Relaxed surfaces of Ag3Cd2In13Ni6 (P-3m1)

Miller indices refer to the conventional cell with roughly a = 4.5 Å, c = 27.1 Å. A slab's termination, or an adsorbate's site, needn't be the most stable one. Unless it was free, the lattice is the bulk crystal's, which may come from another functional.

A (0001) slab with CH3 added as an adsorbate (Ag12CCd8H3In52Ni24), relaxed in RPBE with the first 50 atoms held:
100
Lattice="4.5625 7.9024 0 -4.5625 7.9024 0 0 0 42.6114" pbc="T T F"
Cd -2.281 6.108 6.443
Cd 2.281 6.108 6.443
Ag 0 7.847 6.459
Ag 0 15.75 6.459
Cd 0 2.795 6.807
Cd 0 10.698 6.807
Ag -2.281 9.108 7.848
Ag 2.281 9.108 7.848
Ag 0 5.322 8.055
Ag 0 13.224 8.055
In -2.281 11.787 9.234
In 2.281 11.787 9.234
In 0 0.041 9.356
In 0 7.943 9.356
In 0 5.268 11.163
In -2.281 9.22 11.163
In 2.281 9.22 11.163
In 0 13.171 11.163
Ni 0 0 11.942
Ni -2.281 3.951 11.942
Ni 2.281 3.951 11.942
Ni 0 7.902 11.942
In 0 2.634 12.85
In -2.281 6.585 12.85
In 2.281 6.585 12.85
In 0 10.537 12.85
In 0 0 14.673
In -2.281 3.951 14.673
In 2.281 3.951 14.673
In 0 7.902 14.673
Ni 0 2.634 15.537
Ni -2.281 6.585 15.537
Ni 2.281 6.585 15.537
Ni 0 10.537 15.537
In 0 5.268 16.467
In -2.281 9.22 16.467
In 2.281 9.22 16.467
In 0 13.171 16.467
In 0 2.634 18.177
In -2.281 6.585 18.177
In 2.281 6.585 18.177
In 0 10.537 18.177
Ni 0 5.268 19.276
Ni -2.281 9.22 19.276
Ni 2.281 9.22 19.276
Ni 0 13.171 19.276
In 0 0 20.056
In -2.281 3.951 20.056
In 2.281 3.951 20.056
In 0 7.902 20.056
Ni -0.001 2.632 20.837
Ni -2.281 6.587 20.829
Ni 2.281 6.587 20.84
Ni 0.001 10.535 20.837
In -0.002 5.269 21.921
In -2.281 9.217 21.923
In 2.281 9.219 21.93
In 0.002 13.171 21.921
In 0.013 2.631 23.634
In -2.282 6.593 23.625
In 2.281 6.578 23.638
In -0.014 10.534 23.634
Ni -0.002 5.267 24.559
Ni -2.282 9.217 24.569
Ni 2.281 9.216 24.579
Ni 0.001 13.17 24.559
In -2.282 3.953 25.369
In 2.281 3.955 25.445
In 0 7.897 25.421
In -0.001 15.8 25.421
In 0.002 5.268 27.262
In -2.282 9.209 27.256
In 2.28 9.2 27.284
In -0.004 13.17 27.261
Ni 2.28 11.841 28.046
Ni 2.28 3.949 28.176
Ni 0 7.898 28.156
Ni 4.56 7.898 28.155
In 0.02 2.623 28.929
In -2.282 6.594 28.935
In -0.022 10.526 28.93
In 2.28 6.572 28.951
In 2.282 11.805 30.627
In 0.025 7.937 30.838
In 4.535 7.937 30.837
In -2.284 11.831 30.801
Ag -2.283 6.456 32.002
Ag 2.281 6.527 32.049
Ag -0.054 2.732 32.136
Ag 0.053 10.641 32.135
Cd -2.28 9.075 32.934
Cd 2.277 9.026 33.334
Ag -2.279 3.965 33.568
Cd 0.02 5.658 33.566
Cd -0.022 13.551 33.564
Ag -2.285 11.786 33.789
C -2.278 11.405 35.95
H 1.386 2.933 36.216
H -1.376 10.839 36.21
H 2.283 4.469 36.47
